Relaxed crystal structures

K2GeAs2 (Ibam), relaxed in PBE:
{"group": "Ibam", "cell": {"a": 7.092, "b": 13.511, "c": 6.665}, "sites": [["K", "8j", 0.1653, 0.3581, 0], ["Ge", "4a", 0, 0, 0.25], ["As", "8j", 0.17, 0.1041, 0]]}

K2NiAs2 (Cmcm), relaxed in PBE:
{"group": "Cmcm", "cell": {"a": 10.136, "b": 8.342, "c": 6.224}, "sites": [["K", "8g", 0.3017, 0.0542, 0.25], ["Ni", "4c", 0, -0.0202, 0.25], ["As", "8f", 0, 0.787, -0.0334]]}

K2NiAs2 (Cmcm), relaxed in PBE:
{"group": "Cmcm", "cell": {"a": 5.837, "b": 17.268, "c": 5.622}, "sites": [["K", "4c", 0, 0.2877, 0.25], ["K", "4c", 0, 0.5611, 0.25], ["Ni", "4c", 0, -0.0015, 0.25], ["As", "8f", 0, 0.8888, 0.0024]]}

ScNiAs (F-43m), relaxed in PBE:
{"group": "F-43m", "cell": {"a": 5.837}, "sites": [["Sc", "4b", 0.5, 0.5, 0.5], ["As", "4a", 0, 0, 0], ["Ni", "4c", 0.25, 0.25, 0.25]]}

Li3LaAs2 (P-3m1), relaxed in PBE:
{"group": "P-3m1", "cell": {"a": 4.355, "c": 7.054}, "sites": [["La", "1a", 0, 0, 0], ["As", "2d", "1/3", "2/3", 0.2601], ["Li", "2d", "1/3", "2/3", 0.6402], ["Li", "1b", 0, 0, 0.5]]}
